Relaxed structures from a DFT study of the Si vacancy at the Si core of the basal 90° Shockley partial in SiC (P63mc)

They can include metastable forms and reference structures, such as a clean host or a free molecule. Learned potentials proposed many of the starting structures, and made any amorphous part.

The defect in the dipole's cell (C448Si447, charge +2), relaxed in r2SCAN:
895
Lattice="19.5527 -20.1928 -1.5565 17.7566 20.1928 1.5522 0 0 12.3107" pbc="T T T"
Si 8.974 -2.383 -0.185
C 8.889 -5.498 -0.064
C 17.552 -17.967 -0.011
Si 19.352 -17.344 -0.006
C 19.441 -15.452 -0.009
Si 15.935 -14.79 -0.007
Si 21.234 -14.828 -0.01
C 15.966 -12.903 -0.009
C 21.277 -12.925 -0.012
Si 14.207 -12.264 -0.011
Si 19.508 -12.29 -0.011
Si 24.849 -12.319 -0.019
C 14.205 -10.395 -0.013
C 19.519 -10.398 -0.011
C 24.863 -10.406 -0.014
Si 12.431 -9.778 -0.016
Si 17.743 -9.765 -0.012
Si 23.083 -9.763 -0.012
Si 28.432 -9.775 -0.017
C 12.414 -7.908 -0.02
C 17.723 -7.872 -0.011
C 23.079 -7.849 -0.01
C 28.44 -7.844 -0.012
Si 8.882 -7.344 -0.037
Si 14.174 -7.276 -0.013
Si 19.493 -7.244 -0.009
Si 24.861 -7.211 -0.01
Si 30.233 -7.224 -0.013
C 14.135 -5.4 -0.009
C 19.445 -5.351 -0.008
C 24.841 -5.291 -0.007
C 30.257 -5.306 -0.012
Si 10.645 -4.881 -0.019
Si 5.403 -4.808 -0.021
Si 15.88 -4.746 -0.006
Si 21.209 -4.713 -0.01
Si 32.074 -4.702 -0.005
Si 26.632 -4.63 0.01
C 10.655 -3.052 -0.008
C 5.481 -2.923 -0.017
C 15.786 -2.854 0.002
C 21.106 -2.814 -0.013
C 32.148 -2.792 -0.003
C 26.606 -2.673 0.044
Si 13.997 -2.252 0.004
Si 3.778 -2.237 0.013
Si 19.283 -2.203 -0.006
Si 24.715 -2.141 -0.002
Si 30.369 -2.144 -0.008
C 13.801 -0.365 0.029
C 19.093 -0.315 -0.005
C 35.966 -0.304 -0.002
C 4.039 -0.346 0.074
Si 5.923 0.243 0.125
Si 12 0.229 0.073
Si 27.349 0.579 0.319
Si 9.408 0.205 1.204
C 8.068 -3.023 1.362
C 8.97 2.094 1.414
C 20.21 -17.982 1.537
Si 22.025 -17.365 1.54
C 22.108 -15.47 1.531
C 16.797 -15.432 1.53
Si 23.912 -14.857 1.523
Si 18.579 -14.808 1.53
C 13.325 -12.871 1.528
C 18.618 -12.913 1.528
C 23.948 -12.945 1.522
Si 16.856 -12.277 1.528
Si 22.174 -12.301 1.526
C 11.55 -10.397 1.524
C 16.859 -10.395 1.527
C 22.189 -10.399 1.527
C 27.538 -10.418 1.522
Si 9.774 -9.793 1.52
Si 15.086 -9.768 1.526
Si 20.408 -9.765 1.528
Si 25.759 -9.767 1.525
C 9.766 -7.933 1.509
C 15.066 -7.887 1.525
C 20.394 -7.863 1.529
C 25.761 -7.841 1.528
Si 11.531 -7.315 1.525
Si 16.828 -7.254 1.529
Si 22.17 -7.233 1.529
Si 27.547 -7.206 1.529
C 6.253 -5.451 1.516
C 11.511 -5.457 1.529
C 16.781 -5.368 1.532
C 22.128 -5.332 1.529
C 27.554 -5.278 1.536
Si 8.027 -4.871 1.457
Si 13.245 -4.782 1.53
Si 18.535 -4.727 1.532
Si 23.901 -4.687 1.525
Si 29.377 -4.674 1.536
C 2.873 -2.869 1.544
C 13.174 -2.892 1.543
C 18.431 -2.831 1.535
C 23.807 -2.78 1.516
C 29.438 -2.766 1.545
Si 6.366 -2.356 1.528
Si 11.399 -2.308 1.527
Si 16.624 -2.217 1.542
Si 21.967 -2.184 1.523
Si 33.099 -2.181 1.539
C 21.762 -0.293 1.507
C 33.31 -0.283 1.518
Si 19.935 0.329 1.527
Si 35.129 0.336 1.534
Si 25.074 0.542 1.464
C 19.754 2.218 1.536
C 24.942 2.372 1.549
Si 5.173 2.793 1.547
Si 10.758 2.755 1.516
Si 16.171 2.82 1.545
Si 21.489 2.869 1.532
C 5.241 4.693 1.537
C 10.691 4.656 1.532
C 16.081 4.709 1.541
C 21.412 4.748 1.537
C 31.914 4.785 1.547
Si 7.052 5.301 1.509
Si 12.474 5.311 1.54
Si 17.848 5.354 1.54
Si 23.153 5.412 1.539
Si 28.428 5.483 1.547
C 7.074 7.223 1.527
C 12.447 7.222 1.541
C 17.805 7.248 1.541
C 23.125 7.285 1.539
C 28.427 7.338 1.541
Si 10.655 7.846 1.538
Si 16.016 7.868 1.542
Si 21.345 7.892 1.539
Si 26.653 7.936 1.541
C 10.658 9.765 1.542
C 16.008 9.763 1.544
C 21.33 9.767 1.54
C 26.645 9.789 1.534
Si 14.228 10.398 1.544
Si 19.557 10.398 1.542
Si 24.866 10.393 1.536
C 14.246 12.308 1.547
C 19.568 12.288 1.545
C 24.865 12.257 1.534
Si 16.035 12.929 1.547
Si 21.343 12.903 1.542
C 21.382 14.784 1.544
Si 27.649 -2.122 1.587
C 11.162 -0.419 1.594
C 1.317 -0.317 1.556
C 16.423 -0.33 1.56
Si 3.135 0.301 1.571
Si 14.589 0.285 1.585
Si 29.928 0.413 1.554
C 3.337 2.192 1.554
C 14.4 2.177 1.551
C 30.075 2.298 1.562
Si 31.854 2.905 1.551
Si 26.672 3.03 1.596
C 26.666 4.868 1.565
C 16.083 14.825 1.551
Si 17.881 15.45 1.551
C 17.982 17.348 1.558
Si 16.232 17.992 1.557
C 6.738 -0.521 1.761
C 28.115 -0.24 1.754
C 8.273 -0.524 2.472
Si 8.806 -2.354 2.906
Si 8.882 -7.331 3.044
C 8.877 -5.473 3.019
Si 10.618 -4.825 3.05
C 26.566 -2.715 3.049
Si 24.689 -2.145 3.038
C 24.404 -0.249 3.001
Si 22.562 0.364 3.046
Si 7.939 2.715 2.973
C 7.952 4.637 3.027
C 17.552 -17.964 3.075
Si 19.35 -17.342 3.076
C 19.44 -15.45 3.071
Si 15.949 -14.774 3.069
Si 21.233 -14.826 3.069
C 15.975 -12.892 3.068
C 21.276 -12.924 3.066
Si 14.211 -12.264 3.068
Si 19.508 -12.289 3.068
Si 24.851 -12.321 3.059
C 14.208 -10.395 3.066
C 19.518 -10.397 3.068
C 24.864 -10.407 3.063
Si 12.434 -9.783 3.063
Si 17.742 -9.765 3.067
Si 23.082 -9.766 3.066
Si 28.432 -9.773 3.063
C 12.42 -7.918 3.059
C 17.723 -7.872 3.068
C 23.075 -7.852 3.068
C 28.439 -7.841 3.07
Si 14.177 -7.277 3.063
Si 19.492 -7.243 3.069
Si 24.856 -7.215 3.067
Si 30.231 -7.219 3.076
C 14.139 -5.401 3.065
C 19.445 -5.35 3.071
C 24.83 -5.299 3.065
C 30.254 -5.296 3.087
Si 5.403 -4.814 3.066
Si 15.881 -4.744 3.071
Si 21.209 -4.712 3.069
Si 26.618 -4.65 3.062
Si 32.077 -4.703 3.079
C 5.486 -2.937 3.075
C 10.575 -2.932 3.057
C 15.784 -2.85 3.079
C 21.108 -2.811 3.068
C 32.157 -2.801 3.088
Si 3.773 -2.247 3.083
Si 13.989 -2.246 3.086
Si 19.286 -2.201 3.074
Si 30.39 -2.127 3.086
C 13.718 -0.364 3.141
C 3.956 -0.35 3.115
C 19.104 -0.314 3.074
C 35.965 -0.302 3.087
C 30.759 -0.244 3.061
Si 5.756 0.239 3.15
Si 0.479 0.321 3.101
Si 17.28 0.312 3.087
Si 32.534 0.369 3.076
C 6.059 2.129 3.07
C 11.672 2.119 3.088
C 17.095 2.203 3.082
C 22.372 2.246 3.075
C 32.696 2.258 3.083
C 27.537 2.399 3.121
Si 13.465 2.78 3.09
Si 18.846 2.842 3.077
Si 24.076 2.943 3.092
Si 34.476 2.874 3.082
Si 29.288 3.026 3.091
C 13.386 4.678 3.081
C 18.757 4.727 3.078
C 24.04 4.805 3.087
C 29.301 4.868 3.079
Si 9.759 5.273 3.066
Si 15.165 5.332 3.082
Si 20.51 5.375 3.078
Si 25.781 5.476 3.09
Si 31.074 5.453 3.083
C 9.758 7.202 3.075
C 15.128 7.235 3.081
C 20.471 7.261 3.079
C 25.771 7.33 3.082
Si 7.976 7.853 3.069
Si 13.336 7.855 3.082
Si 18.687 7.879 3.08
Si 23.994 7.916 3.079
Si 29.314 7.939 3.079
C 13.333 9.763 3.083
C 18.673 9.765 3.081
C 23.982 9.777 3.076
Si 11.553 10.408 3.083
Si 16.898 10.398 3.083
Si 22.209 10.397 3.079
C 11.566 12.334 3.088
C 16.914 12.298 3.086
C 22.214 12.275 3.08
Si 13.363 12.944 3.087
Si 18.695 12.919 3.085
Si 23.987 12.876 3.072
C 13.402 14.848 3.091
C 18.743 14.81 3.089
Si 20.53 15.43 3.086
Si 15.212 15.464 3.092
C 15.307 17.366 3.097
Si 18.894 17.979 3.099
Si 11.831 0.221 3.189
Si 27.851 0.596 3.393
Si 8.337 0.213 4.295
C 8.054 -3.002 4.497
Si 29.956 0.567 4.538
C 8.795 2.08 4.504
C 20.205 -17.98 4.616
Si 22.021 -17.363 4.616
C 22.106 -15.468 4.607
C 16.793 -15.434 4.61
Si 23.911 -14.856 4.599
Si 18.576 -14.81 4.611
C 13.324 -12.876 4.606
C 18.617 -12.914 4.608
C 23.947 -12.944 4.598
Si 16.855 -12.277 4.608
Si 22.173 -12.302 4.604
C 11.551 -10.4 4.602
C 16.859 -10.395 4.608
C 22.188 -10.4 4.605
C 27.537 -10.418 4.599
Si 9.774 -9.795 4.595
Si 15.086 -9.767 4.605
Si 20.408 -9.765 4.607
Si 25.758 -9.767 4.602
C 9.767 -7.936 4.582
C 15.065 -7.885 4.604
C 20.394 -7.862 4.607
C 25.758 -7.841 4.606
Si 11.53 -7.313 4.588
Si 16.828 -7.253 4.607
Si 22.17 -7.232 4.607
Si 27.542 -7.199 4.608
C 6.253 -5.457 4.598
C 11.51 -5.451 4.582
C 16.78 -5.368 4.61
C 22.131 -5.328 4.608
C 27.53 -5.262 4.614
Si 8.018 -4.862 4.556
Si 13.252 -4.793 4.604
Si 18.535 -4.726 4.61
Si 23.906 -4.684 4.606
Si 29.329 -4.623 4.61
C 2.875 -2.863 4.625
C 13.189 -2.914 4.614
C 18.433 -2.831 4.614
C 23.825 -2.768 4.601
C 29.315 -2.633 4.61
Si 11.418 -2.361 4.627
Si 6.37 -2.297 4.611
Si 16.627 -2.217 4.618
Si 21.973 -2.184 4.607
Si 33.101 -2.176 4.622
Si 27.377 -2.111 4.632
C 16.437 -0.33 4.625
C 21.769 -0.294 4.606
C 26.83 -0.266 4.625
C 33.31 -0.279 4.635
Si 14.615 0.287 4.641
Si 19.933 0.33 4.617
Si 35.126 0.339 4.633
Si 25.114 0.406 4.573
C 3.351 2.186 4.639
C 14.416 2.179 4.624
C 19.748 2.217 4.619
C 24.973 2.293 4.607
C 30.144 2.41 4.617
Si 10.688 2.681 4.6
Si 5.192 2.778 4.631
Si 16.178 2.823 4.622
Si 21.48 2.868 4.617
Si 26.667 3.025 4.616
Si 31.896 2.952 4.621
C 10.658 4.615 4.611
C 5.248 4.683 4.618
C 16.085 4.711 4.619
C 21.408 4.748 4.618
C 31.938 4.819 4.62
C 26.664 4.864 4.623
Si 7.059 5.287 4.589
Si 12.457 5.291 4.617
Si 17.85 5.355 4.618
Si 23.148 5.418 4.621
Si 28.429 5.478 4.621
C 7.077 7.215 4.605
C 12.438 7.211 4.618
C 17.807 7.249 4.619
C 23.123 7.289 4.619
C 28.427 7.335 4.618
Si 10.653 7.846 4.615
Si 16.018 7.868 4.619
Si 21.343 7.893 4.619
Si 26.653 7.935 4.618
C 10.657 9.766 4.62
C 16.008 9.764 4.621
C 21.329 9.768 4.618
C 26.644 9.788 4.612
Si 14.229 10.4 4.622
Si 19.556 10.398 4.62
Si 24.867 10.396 4.614
C 14.247 12.309 4.626
C 19.568 12.288 4.623
C 24.866 12.262 4.61
Si 16.036 12.929 4.626
Si 21.342 12.902 4.62
C 16.084 14.826 4.63
C 21.381 14.782 4.623
Si 17.881 15.451 4.63
C 17.984 17.351 4.638
Si 16.233 17.993 4.638
C 6.588 -0.402 4.691
C 1.33 -0.317 4.651
Si 3.161 0.297 4.673
C 11.033 -0.532 4.838
C 9.487 -0.552 5.513
Si 8.974 -2.383 5.97
Si 15.93 -14.793 6.146
Si 21.232 -14.829 6.148
C 15.965 -12.904 6.145
C 21.276 -12.926 6.145
Si 14.207 -12.265 6.145
Si 19.507 -12.291 6.146
Si 24.849 -12.319 6.137
C 14.205 -10.395 6.143
C 19.518 -10.398 6.146
C 24.863 -10.406 6.141
Si 12.431 -9.779 6.14
Si 17.742 -9.765 6.146
Si 23.081 -9.766 6.144
Si 28.431 -9.773 6.139
C 12.414 -7.908 6.136
C 17.723 -7.872 6.146
C 23.074 -7.853 6.146
C 28.438 -7.839 6.145
Si 8.883 -7.345 6.119
Si 14.174 -7.276 6.143
Si 19.493 -7.243 6.147
Si 24.854 -7.216 6.146
Si 30.228 -7.214 6.141
C 8.889 -5.498 6.092
C 14.136 -5.4 6.147
C 19.445 -5.351 6.149
C 24.826 -5.302 6.15
C 30.245 -5.286 6.14
Si 10.645 -4.881 6.136
Si 5.403 -4.808 6.135
Si 15.881 -4.746 6.15
Si 21.21 -4.712 6.149
Si 32.064 -4.69 6.147
C 10.655 -3.052 6.147
C 5.481 -2.923 6.138
C 32.126 -2.778 6.146
Si 30.338 -2.103 6.146
Si 27.489 0.571 6.091
C 11.699 2.12 6.143
C 27.533 2.388 6.127
Si 7.951 2.719 6.092
Si 24.093 2.928 6.136
C 7.955 4.64 6.127
Si 9.759 5.276 6.145
Si 7.976 7.853 6.147
C 17.541 -17.968 6.155
Si 19.346 -17.345 6.155
C 19.438 -15.453 6.15
Si 26.612 -4.651 6.168
C 15.787 -2.854 6.157
C 21.11 -2.811 6.15
C 26.549 -2.724 6.199
Si 13.998 -2.252 6.159
Si 3.779 -2.237 6.169
Si 19.286 -2.202 6.154
Si 24.683 -2.155 6.165
C 13.802 -0.365 6.184
C 4.039 -0.346 6.23
C 19.099 -0.314 6.162
C 24.396 -0.256 6.156
C 35.96 -0.302 6.172
C 30.575 -0.2 6.155
Si 12.001 0.229 6.228
Si 0.468 0.322 6.18
Si 17.269 0.311 6.17
Si 22.563 0.364 6.162
Si 32.447 0.38 6.16
C 6.091 2.138 6.186
C 17.092 2.202 6.165
C 22.382 2.245 6.154
C 32.675 2.26 6.165
Si 13.477 2.792 6.154
Si 18.845 2.841 6.161
Si 34.464 2.87 6.167
Si 29.29 3.004 6.152
C 13.39 4.685 6.156
C 18.756 4.726 6.159
C 24.047 4.792 6.154
C 29.296 4.852 6.158
Si 15.168 5.336 6.156
Si 20.51 5.374 6.158
Si 31.07 5.447 6.158
Si 25.786 5.466 6.159
C 9.758 7.204 6.152
C 15.129 7.237 6.158
C 20.471 7.26 6.158
C 25.773 7.323 6.158
Si 13.336 7.855 6.156
Si 18.687 7.879 6.159
Si 23.996 7.914 6.157
Si 29.314 7.936 6.158
C 13.334 9.762 6.159
C 18.674 9.764 6.16
C 23.984 9.776 6.154
Si 11.554 10.407 6.16
Si 16.898 10.398 6.161
Si 22.21 10.396 6.157
C 11.569 12.329 6.165
C 16.914 12.298 6.164
C 22.215 12.273 6.157
Si 13.364 12.945 6.167
Si 18.696 12.92 6.163
Si 23.989 12.872 6.152
C 13.404 14.849 6.172
C 18.744 14.811 6.167
Si 20.531 15.432 6.165
Si 15.212 15.465 6.17
C 15.308 17.366 6.177
Si 18.895 17.98 6.18
Si 5.923 0.243 6.281
Si 9.409 0.205 7.359
C 8.068 -3.024 7.518
Si 8.027 -4.871 7.612
C 27.904 -0.242 7.573
C 8.97 2.094 7.569
C 20.207 -17.984 7.694
Si 22.024 -17.366 7.696
C 22.107 -15.471 7.687
C 16.781 -15.44 7.687
Si 23.912 -14.857 7.679
Si 18.569 -14.813 7.687
C 13.325 -12.88 7.684
C 18.613 -12.917 7.685
C 23.947 -12.945 7.678
Si 16.85 -12.284 7.685
Si 22.173 -12.302 7.683
C 11.551 -10.401 7.679
C 16.857 -10.4 7.684
C 22.189 -10.4 7.684
C 27.538 -10.417 7.677
Si 9.774 -9.796 7.675
Si 15.085 -9.77 7.683
Si 20.408 -9.766 7.685
Si 25.758 -9.767 7.68
C 9.766 -7.935 7.665
C 15.066 -7.889 7.681
C 20.394 -7.864 7.686
C 25.76 -7.841 7.684
Si 11.531 -7.316 7.68
Si 16.828 -7.254 7.685
Si 22.17 -7.233 7.685
Si 27.544 -7.202 7.688
C 6.253 -5.452 7.671
C 11.511 -5.458 7.684
C 16.78 -5.369 7.688
C 22.128 -5.333 7.688
C 27.546 -5.275 7.695
Si 13.245 -4.782 7.685
Si 18.535 -4.727 7.688
Si 23.902 -4.689 7.691
Si 29.36 -4.657 7.689
C 2.873 -2.869 7.7
C 13.174 -2.893 7.697
C 18.431 -2.832 7.693
C 23.81 -2.781 7.698
C 29.4 -2.74 7.692
Si 6.367 -2.356 7.683
Si 11.399 -2.308 7.682
Si 16.624 -2.217 7.699
Si 21.97 -2.187 7.695
Si 33.077 -2.175 7.694
Si 27.594 -2.088 7.691
C 11.162 -0.419 7.749
C 1.32 -0.318 7.714
C 16.421 -0.331 7.717
C 21.77 -0.296 7.703
C 33.26 -0.278 7.707
Si 3.136 0.301 7.728
Si 14.588 0.285 7.74
Si 19.938 0.328 7.703
Si 35.104 0.337 7.708
Si 29.732 0.445 7.725
Si 25.141 0.504 7.662
C 3.338 2.191 7.711
C 14.399 2.177 7.707
C 19.759 2.218 7.699
C 24.978 2.327 7.68
C 30.045 2.308 7.7
Si 5.173 2.793 7.703
Si 10.758 2.755 7.671
Si 16.17 2.82 7.702
Si 21.496 2.869 7.697
Si 31.832 2.9 7.699
Si 26.695 2.992 7.69
C 5.241 4.693 7.693
C 10.691 4.656 7.687
C 16.08 4.71 7.698
C 21.415 4.747 7.697
C 26.673 4.85 7.69
C 31.908 4.783 7.698
Si 7.052 5.301 7.665
Si 12.474 5.311 7.695
Si 17.847 5.354 7.697
Si 23.159 5.406 7.698
Si 28.432 5.473 7.699
C 7.074 7.223 7.682
C 12.446 7.222 7.696
C 17.805 7.249 7.697
C 23.128 7.281 7.696
C 28.428 7.331 7.696
Si 10.655 7.846 7.693
Si 16.016 7.868 7.698
Si 21.347 7.89 7.696
Si 26.655 7.93 7.696
C 10.657 9.766 7.697
C 16.008 9.763 7.699
C 21.331 9.765 7.696
C 26.645 9.785 7.689
Si 14.228 10.399 7.7
Si 19.558 10.398 7.698
Si 24.868 10.392 7.692
C 14.246 12.309 7.704
C 19.569 12.288 7.7
C 24.865 12.256 7.689
Si 16.035 12.929 7.704
Si 21.344 12.902 7.697
C 16.083 14.826 7.709
C 21.383 14.783 7.7
Si 17.88 15.451 7.708
C 17.981 17.349 7.716
Si 16.23 17.994 7.717
C 6.739 -0.521 7.916
C 8.274 -0.525 8.627
Si 8.806 -2.354 9.061
Si 7.94 2.715 9.128
C 17.538 -17.969 9.225
Si 19.343 -17.345 9.228
C 19.435 -15.453 9.225
Si 15.927 -14.796 9.227
Si 21.23 -14.828 9.224
C 15.964 -12.908 9.224
C 21.274 -12.925 9.221
Si 14.206 -12.269 9.224
Si 19.505 -12.292 9.223
Si 24.851 -12.321 9.214
C 14.206 -10.4 9.222
C 19.518 -10.399 9.223
C 24.865 -10.407 9.219
Si 12.434 -9.784 9.218
Si 17.741 -9.767 9.223
Si 23.084 -9.764 9.221
Si 28.431 -9.773 9.218
C 12.42 -7.919 9.214
C 17.723 -7.874 9.223
C 23.079 -7.849 9.223
C 28.439 -7.841 9.225
Si 8.882 -7.332 9.199
Si 14.176 -7.278 9.218
Si 19.492 -7.245 9.224
Si 24.862 -7.21 9.223
Si 30.23 -7.219 9.226
C 8.878 -5.474 9.175
C 14.138 -5.402 9.22
C 19.444 -5.352 9.227
C 24.842 -5.29 9.225
C 30.25 -5.298 9.233
Si 5.404 -4.814 9.221
Si 10.618 -4.825 9.205
Si 15.88 -4.744 9.226
Si 21.209 -4.715 9.227
Si 32.066 -4.697 9.23
Si 26.634 -4.625 9.231
C 5.487 -2.937 9.23
C 10.576 -2.932 9.212
C 15.782 -2.851 9.234
C 21.106 -2.817 9.23
C 32.132 -2.786 9.236
C 26.608 -2.668 9.235
Si 3.774 -2.247 9.238
Si 13.987 -2.246 9.241
Si 19.284 -2.204 9.232
Si 24.732 -2.151 9.217
Si 30.345 -2.135 9.238
C 19.096 -0.317 9.235
C 24.542 -0.254 9.211
C 35.961 -0.304 9.242
Si 17.276 0.311 9.245
Si 22.618 0.366 9.229
Si 32.417 0.369 9.246
C 6.061 2.129 9.225
C 11.672 2.119 9.243
C 17.096 2.203 9.238
C 22.407 2.244 9.232
C 32.643 2.249 9.243
C 27.518 2.542 9.246
Si 13.464 2.78 9.246
Si 18.848 2.843 9.235
Si 24.122 2.923 9.247
Si 34.445 2.865 9.242
Si 29.266 2.994 9.238
C 7.952 4.637 9.182
C 13.385 4.678 9.236
C 18.758 4.727 9.235
C 24.058 4.787 9.237
C 29.299 4.855 9.239
Si 9.759 5.273 9.221
Si 15.164 5.333 9.237
Si 20.512 5.375 9.234
Si 25.801 5.45 9.242
Si 31.067 5.442 9.237
C 9.758 7.202 9.231
C 15.127 7.236 9.237
C 20.471 7.261 9.234
C 25.779 7.312 9.235
Si 7.976 7.853 9.225
Si 13.335 7.856 9.237
Si 18.687 7.879 9.235
Si 24.001 7.909 9.233
Si 29.314 7.933 9.235
C 13.332 9.764 9.238
C 18.674 9.765 9.236
C 23.986 9.772 9.231
Si 11.552 10.411 9.236
Si 16.898 10.399 9.238
Si 22.212 10.394 9.234
C 11.564 12.337 9.239
C 16.915 12.298 9.241
C 22.216 12.273 9.235
Si 13.36 12.949 9.241
Si 18.696 12.919 9.24
Si 23.989 12.874 9.228
C 18.744 14.81 9.244
C 13.396 14.856 9.244
Si 20.531 15.429 9.241
Si 15.206 15.469 9.246
C 3.959 -0.35 9.269
C 13.716 -0.365 9.296
C 30.537 -0.234 9.252
Si 5.757 0.239 9.305
Si 11.83 0.22 9.344
Si 0.477 0.319 9.256
C 15.293 17.372 9.251
Si 18.894 17.979 9.255
Si 8.337 0.213 10.451
Si 9.774 -9.796 10.749
C 9.767 -7.937 10.737
Si 11.53 -7.314 10.743
C 11.51 -5.452 10.737
Si 8.018 -4.862 10.711
C 8.054 -3.002 10.652
C 21.778 -0.301 10.749
Si 25.398 0.444 10.718
C 8.796 2.08 10.659
Si 7.059 5.287 10.744
C 20.207 -17.982 10.765
Si 22.022 -17.363 10.768
C 22.107 -15.469 10.761
C 16.786 -15.439 10.764
Si 23.911 -14.856 10.753
Si 18.572 -14.812 10.764
C 13.321 -12.884 10.763
C 18.614 -12.917 10.762
C 23.947 -12.944 10.753
Si 16.851 -12.283 10.762
Si 22.174 -12.301 10.758
C 11.551 -10.4 10.757
C 16.857 -10.399 10.761
C 22.189 -10.399 10.76
C 27.537 -10.419 10.754
Si 15.085 -9.769 10.76
Si 20.409 -9.765 10.761
Si 25.759 -9.766 10.758
C 15.065 -7.886 10.759
C 20.396 -7.862 10.763
C 25.761 -7.84 10.762
Si 16.827 -7.254 10.762
Si 22.173 -7.231 10.762
Si 27.543 -7.198 10.764
C 6.254 -5.458 10.753
C 16.779 -5.369 10.765
C 22.135 -5.329 10.764
C 27.54 -5.262 10.773
Si 13.252 -4.793 10.759
Si 18.533 -4.728 10.766
Si 23.913 -4.682 10.763
Si 29.345 -4.643 10.77
C 2.876 -2.864 10.779
C 13.188 -2.914 10.769
C 18.428 -2.834 10.769
C 23.839 -2.771 10.76
C 29.362 -2.697 10.777
Si 11.418 -2.361 10.783
Si 6.371 -2.297 10.766
Si 16.624 -2.218 10.773
Si 21.983 -2.19 10.762
Si 33.092 -2.18 10.769
Si 27.515 -2.044 10.802
C 6.588 -0.402 10.846
C 1.335 -0.318 10.801
C 16.431 -0.331 10.78
C 33.281 -0.284 10.765
Si 3.163 0.296 10.826
Si 14.612 0.287 10.797
Si 19.937 0.329 10.766
Si 35.11 0.335 10.774
Si 29.699 0.471 10.764
C 3.352 2.186 10.793
C 14.414 2.179 10.779
C 19.758 2.218 10.771
C 25.01 2.293 10.776
C 30.027 2.313 10.79
Si 10.688 2.681 10.755
Si 5.193 2.778 10.786
Si 16.177 2.823 10.776
Si 21.495 2.868 10.767
Si 31.824 2.899 10.783
Si 26.698 2.994 10.81
C 10.658 4.615 10.766
C 5.248 4.682 10.773
C 16.084 4.712 10.774
C 21.415 4.748 10.77
C 31.903 4.78 10.78
C 26.678 4.853 10.794
Si 12.456 5.291 10.772
Si 17.85 5.356 10.773
Si 23.158 5.414 10.77
Si 28.435 5.468 10.782
C 7.077 7.215 10.76
C 12.438 7.211 10.773
C 17.806 7.25 10.774
C 23.126 7.285 10.771
C 28.431 7.328 10.776
Si 10.653 7.846 10.77
Si 16.017 7.869 10.774
Si 21.346 7.892 10.772
Si 26.656 7.927 10.773
C 10.657 9.766 10.773
C 16.008 9.764 10.776
C 21.331 9.767 10.773
C 26.645 9.782 10.766
Si 14.229 10.401 10.776
Si 19.557 10.398 10.775
Si 24.869 10.393 10.769
C 14.246 12.311 10.778
C 19.569 12.287 10.778
C 24.867 12.26 10.766
Si 16.035 12.93 10.779
Si 21.343 12.901 10.775
C 16.082 14.828 10.783
C 21.382 14.781 10.778
Si 17.88 15.452 10.784
C 17.98 17.351 10.791
Si 16.228 17.993 10.791
C 11.033 -0.532 10.993
C 27.431 -0.151 10.967
C 9.487 -0.552 11.669
C 24.456 -0.252 12.226
Si 7.951 2.719 12.248
C 30.58 -0.24 12.272
Si 0.471 0.321 12.326
Si 17.266 0.311 12.32
Si 22.594 0.363 12.274
Si 32.452 0.366 12.293
C 6.091 2.138 12.342
C 11.699 2.12 12.299
C 17.092 2.202 12.316
C 22.392 2.245 12.302
C 32.658 2.248 12.314
Si 13.476 2.792 12.309
Si 18.846 2.841 12.311
Si 24.101 2.938 12.293
Si 34.455 2.866 12.316
Si 29.258 2.98 12.346
C 7.955 4.64 12.282
C 13.39 4.685 12.311
C 18.757 4.727 12.311
C 24.049 4.799 12.306
C 29.291 4.836 12.327
Si 9.759 5.276 12.301
Si 15.168 5.336 12.311
Si 20.512 5.375 12.309
Si 31.061 5.436 12.32
Si 25.791 5.463 12.324
C 9.759 7.204 12.308
C 15.129 7.237 12.313
C 20.472 7.261 12.311
C 25.775 7.322 12.314
Si 7.976 7.853 12.302
Si 13.336 7.854 12.311
Si 18.687 7.879 12.313
Si 23.998 7.912 12.31
Si 29.314 7.936 12.313
C 13.334 9.761 12.313
C 18.674 9.765 12.314
C 23.984 9.775 12.308
Si 11.554 10.406 12.313
Si 16.898 10.399 12.315
Si 22.21 10.395 12.311
C 11.57 12.327 12.317
C 16.914 12.298 12.318
C 22.215 12.273 12.313
Si 13.363 12.944 12.318
Si 18.695 12.92 12.317
Si 23.989 12.872 12.307
C 18.744 14.811 12.321
C 13.402 14.85 12.322
Si 20.531 15.432 12.319
Si 15.21 15.466 12.323
C 15.302 17.368 12.328
Si 18.896 17.979 12.333
C 27.507 2.394 12.393
